Relaxed crystal structures

YNbO4 (C2/c), relaxed in HSE06:
{"group": "C2/c", "cell": {"a": 7.598, "b": 10.974, "c": 5.07, "beta": 136.05}, "sites": [["Y", "4e", 0, 0.6289, 0.25], ["Nb", "4e", 0, 0.1064, 0.25], ["O", "8f", 0.2459, 0.0326, 0.2892], ["O", "8f", 0.1585, 0.209, 0.6565]]}

YPO4 (I41/amd), relaxed in HSE06:
{"group": "I4_1/amd", "origin": 2, "cell": {"a": 6.914, "c": 6.007}, "sites": [["Y", "4a", 0, 0.75, 0.125], ["P", "4b", 0, 0.25, 0.375], ["O", "16h", 0, 0.0761, 0.2152]]}

YNbO4 (I41/a), relaxed in HSE06:
{"group": "I4_1/a", "origin": 2, "cell": {"a": 5.187, "c": 10.981}, "sites": [["Y", "4b", 0, 0.25, 0.625], ["Nb", "4a", 0, 0.25, 0.125], ["O", "16f", 0.1755, -0.0001, 0.2139]]}

Y2O2(CO3) (Cmcm), relaxed in HSE06:
{"group": "Cmcm", "cell": {"a": 3.769, "b": 6.831, "c": 15.024}, "sites": [["Y", "8f", 0, 0.3345, 0.0931], ["O", "8f", 0, 0.6635, 0.0574], ["O", "8f", 0, -0.0163, 0.1745], ["C", "4c", 0, 0.0715, 0.25], ["O", "4c", 0, 0.2561, 0.25]]}

Y2(C2O4)3 (C2/m), relaxed in HSE06:
{"group": "C2/m", "cell": {"a": 15.301, "b": 11.564, "c": 5.941, "beta": 135.86}, "sites": [["Y", "4i", 0.1778, 0, -0.0812], ["C", "4i", 0.0603, 0, 0.1843], ["O", "4i", 0.1629, 0, 0.2786], ["O", "4i", 0.0425, 0, 0.3615], ["C", "8j", 0.3102, 0.2307, 0.0496], ["O", "8j", 0.3798, 0.3095, 0.1096], ["O", "8j", 0.326, 0.1241, 0.059]]}

YIO4 (P2/c), relaxed in HSE06:
{"group": "P2/c", "cell": {"a": 5.2, "b": 5.473, "c": 5.634, "beta": 98.54}, "sites": [["Y", "2e", 0, 0.7458, 0.25], ["I", "2f", 0.5, 0.3072, 0.25], ["O", "4g", 0.2309, 0.4111, 0.4726], ["O", "4g", 0.2698, 0.0837, 0.0878]]}

YIO4 (Pc), relaxed in HSE06:
{"group": "Pc", "cell": {"a": 5.146, "b": 5.663, "c": 5.493, "beta": 96.42}, "sites": [["Y", "2a", 0, 0.7702, 0.25], ["I", "2a", 0.5227, 0.2738, 0.2791], ["O", "2a", 0.3303, 0.3728, 0.5248], ["O", "2a", 0.8046, 0.5247, -0.0502], ["O", "2a", 0.199, 0.1105, 0.1384], ["O", "2a", 0.7005, 0.0246, 0.4449]]}

Y2(CO3)3 (Cm), relaxed in HSE06:
{"group": "Cm", "cell": {"a": 8.863, "b": 14.679, "c": 4.146, "beta": 142.2}, "sites": [["Y", "4b", 0, 0.3494, 0], ["C", "2a", 0.3525, 0, 0.1884], ["O", "2a", 0.4519, 0, 0.0697], ["O", "4b", 0.3061, 0.0767, 0.2361], ["C", "4b", 0.4189, 0.3192, 0.3067], ["O", "4b", 0.6055, 0.2947, 0.4564], ["O", "4b", 0.3721, 0.2793, 0.4949], ["O", "4b", 0.2652, 0.3785, -0.0467]]}

YAgO2 (R-3m), relaxed in HSE06:
{"group": "R-3m", "cell": {"a": 3.508, "c": 18.596}, "sites": [["Ag", "3a", 0, 0, 0], ["Y", "3b", 0, 0, 0.5], ["O", "6c", 0, 0, 0.1108]]}

YOCl (P4/nmm), relaxed in HSE06:
{"group": "P4/nmm", "origin": 2, "cell": {"a": 3.886, "c": 6.717}, "sites": [["Y", "2c", 0.25, 0.25, 0.1644], ["O", "2a", 0.75, 0.25, 0], ["Cl", "2c", 0.25, 0.25, 0.6303]]}

YNbO4 (P2/c), relaxed in HSE06:
{"group": "P2/c", "cell": {"a": 5.096, "b": 5.436, "c": 5.293, "beta": 95.97}, "sites": [["Y", "2f", 0.5, 0.7395, 0.25], ["Nb", "2e", 0, 0.2004, 0.25], ["O", "4g", 0.2341, 0.9385, 0.5155], ["O", "4g", 0.247, 0.4165, 0.4025]]}
